Relaxed crystal structures

TiTa3Re4 (R-3m), relaxed in r2SCAN:
{"group": "R-3m", "cell": {"a": 4.482, "c": 21.945}, "sites": [["Ti", "3a", 0, 0, 0], ["Ta", "3b", 0, 0, 0.5], ["Ta", "6c", 0, 0, 0.2512], ["Re", "6c", 0, 0, 0.1249], ["Re", "6c", 0, 0, 0.3749]]}

TiTa2W3Re4 (R-3m), relaxed in r2SCAN:
{"group": "R-3m", "cell": {"a": 4.462, "c": 27.389}, "sites": [["Ti", "3a", 0, 0, 0], ["W", "3b", 0, 0, 0.5], ["Re", "6c", 0, 0, 0.1012], ["W", "6c", 0, 0, 0.2004], ["Re", "6c", 0, 0, 0.2994], ["Ta", "6c", 0, 0, 0.3989]]}

TiW3C4 (R-3m), relaxed in r2SCAN:
{"group": "R-3m", "cell": {"a": 2.962, "c": 32.476}, "sites": [["Ti", "3a", 0, 0, 0], ["W", "3b", 0, 0, 0.5], ["W", "6c", 0, 0, 0.4129], ["C", "6c", 0, 0, 0.2938], ["C", "6c", 0, 0, 0.2101]]}

TiW4C5 (R-3m), relaxed in r2SCAN:
{"group": "R-3m", "cell": {"a": 2.944, "c": 123.507}, "sites": [["Ti", "3a", 0, 0, 0], ["Ti", "6c", 0, 0, 0.1563], ["W", "6c", 0, 0, 0.3543], ["W", "6c", 0, 0, 0.3772], ["W", "6c", 0, 0, 0.4001], ["W", "6c", 0, 0, 0.423], ["W", "6c", 0, 0, 0.4459], ["W", "6c", 0, 0, 0.4688], ["C", "3b", 0, 0, 0.5], ["C", "6c", 0, 0, 0.6771], ["C", "6c", 0, 0, 0.6993], ["C", "6c", 0, 0, 0.722], ["C", "6c", 0, 0, 0.7449], ["C", "6c", 0, 0, 0.7677], ["C", "6c", 0, 0, 0.7905], ["C", "6c", 0, 0, 0.8126]]}

Ti3W10C13 (R-3m), relaxed in r2SCAN:
{"group": "R-3m", "cell": {"a": 2.949, "c": 106.479}, "sites": [["Ti", "3a", 0, 0, 0], ["Ti", "6c", 0, 0, 0.1547], ["W", "6c", 0, 0, 0.3576], ["W", "6c", 0, 0, 0.3842], ["W", "6c", 0, 0, 0.4107], ["W", "6c", 0, 0, 0.4373], ["W", "6c", 0, 0, 0.4638], ["C", "3b", 0, 0, 0.5], ["C", "6c", 0, 0, 0.6787], ["C", "6c", 0, 0, 0.7045], ["C", "6c", 0, 0, 0.7308], ["C", "6c", 0, 0, 0.7573], ["C", "6c", 0, 0, 0.7836], ["C", "6c", 0, 0, 0.8093]]}

TiTa4Re4Os (R-3m), relaxed in r2SCAN:
{"group": "R-3m", "cell": {"a": 4.484, "c": 27.424}, "sites": [["Ti", "3a", 0, 0, 0], ["Os", "3b", 0, 0, 0.5], ["Re", "6c", 0, 0, 0.1006], ["Ta", "6c", 0, 0, 0.2007], ["Re", "6c", 0, 0, 0.2998], ["Ta", "6c", 0, 0, 0.3985]]}

Ti3W10C13 (P63/mmc), relaxed in r2SCAN:
{"group": "P6_3/mmc", "cell": {"a": 2.954, "c": 70.589}, "sites": [["Ti", "2a", 0, 0, 0], ["Ti", "4e", 0, 0, 0.1533], ["W", "4f", "1/3", "2/3", 0.9634], ["W", "4f", "1/3", "2/3", 0.9233], ["W", "4f", "1/3", "2/3", 0.8833], ["W", "4f", "1/3", "2/3", 0.19], ["W", "4f", "1/3", "2/3", 0.23], ["C", "4f", "1/3", "2/3", 0.0182], ["C", "4f", "1/3", "2/3", 0.0569], ["C", "4f", "1/3", "2/3", 0.0964], ["C", "4f", "1/3", "2/3", 0.1351], ["C", "4f", "1/3", "2/3", 0.8285], ["C", "4f", "1/3", "2/3", 0.7897], ["C", "2d", "1/3", "2/3", 0.75]]}

Ti3W10C13 (P-6), relaxed in r2SCAN:
{"group": "P-6", "cell": {"a": 10.574, "c": 2.815}, "sites": [["W", "1a", 0, 0, 0], ["Ti", "3j", 0.0773, 0.3097, 0], ["W", "3j", 0.1511, 0.6145, 0], ["W", "3j", 0.3077, 0.231, 0], ["W", "3j", 0.5391, 0.154, 0], ["C", "1d", "1/3", "2/3", 0.5], ["C", "3k", 0.4132, 0.9759, 0.5], ["C", "3k", 0.4874, 0.2815, 0.5], ["C", "3k", 0.6393, 0.9004, 0.5], ["C", "3k", 0.8783, 0.822, 0.5]]}
